Relaxed point defects in Ac2S3 (Pnma)

Each is one defect in a periodic cell, named by the atoms that it adds and removes. Nearby atoms may have rearranged, and its site needn't be the most stable one. Unless it was free, the lattice is the bulk crystal's, which may come from another functional.

One S vacancy (Ac32S47, net moment 1 μB), relaxed in r2SCAN:
79
Lattice="7.8525 -8.6427 0 7.8525 8.6427 0 15.705 0 16.4668" pbc="T T T"
Ac 5.603 -5.402 0.716
Ac 5.778 -1.079 0.744
Ac 13.63 -1.082 0.744
Ac 5.769 3.241 0.738
S 8.859 -1.075 1.094
S 8.861 3.241 1.092
S 8.859 7.557 1.094
S 11.801 -3.265 1.783
S 11.831 1.047 1.819
S 3.949 1.104 1.783
S 11.831 5.435 1.819
Ac 9.024 -3.166 3.405
Ac 16.876 1.005 3.405
Ac 9.006 1.098 3.373
S 14.686 3.241 3.442
Ac 9.006 5.384 3.373
S 6.72 -1.06 3.613
S 14.572 -1.101 3.613
S 6.71 3.241 3.61
S 10.639 -5.402 4.583
S 10.671 -1.057 4.627
S 18.523 -1.104 4.627
S 10.681 3.241 4.612
Ac 12.935 -7.558 4.889
Ac 12.935 -3.245 4.889
Ac 12.965 1.09 4.858
Ac 12.965 5.392 4.858
S 15.796 -3.249 6.423
S 7.944 1.088 6.423
S 15.809 1.073 6.392
S 15.809 5.409 6.392
S 12.787 -5.402 7.136
S 12.807 -1.07 7.139
S 20.66 -1.091 7.139
S 12.831 3.241 7.121
Ac 17.575 -5.402 7.487
Ac 9.715 -1.069 7.499
Ac 17.567 -1.092 7.499
Ac 17.562 3.241 7.48
Ac 13.855 -3.239 8.974
Ac 13.86 1.082 8.979
Ac 21.708 1.079 8.974
Ac 13.86 5.4 8.979
S 18.628 -3.249 9.327
S 10.776 1.088 9.327
S 18.615 1.08 9.318
S 18.615 5.402 9.318
S 15.618 -5.402 10.041
S 15.621 -1.082 10.046
S 23.474 -1.079 10.046
S 15.629 3.241 10.047
Ac 18.473 -5.402 11.592
Ac 18.473 -1.087 11.583
Ac 18.463 3.241 11.583
Ac 18.473 7.569 11.583
S 20.765 -3.247 11.865
S 12.913 1.086 11.865
S 20.751 1.076 11.854
S 20.751 5.406 11.854
S 16.823 -3.239 12.851
S 24.684 -3.227 12.862
S 16.832 1.066 12.862
S 24.675 1.079 12.851
Ac 22.413 -5.402 13.128
Ac 14.55 -1.082 13.104
Ac 22.402 -1.079 13.104
Ac 22.397 3.241 13.092
S 19.517 -5.402 14.661
S 19.551 -1.107 14.669
S 27.404 -1.054 14.669
S 19.51 3.241 14.688
S 22.514 1.078 15.374
S 22.514 5.404 15.374
S 22.605 -7.496 15.471
S 22.605 -3.308 15.471
Ac 25.673 -3.192 15.707
Ac 17.82 1.031 15.707
Ac 25.586 1.081 15.725
Ac 25.586 5.401 15.725
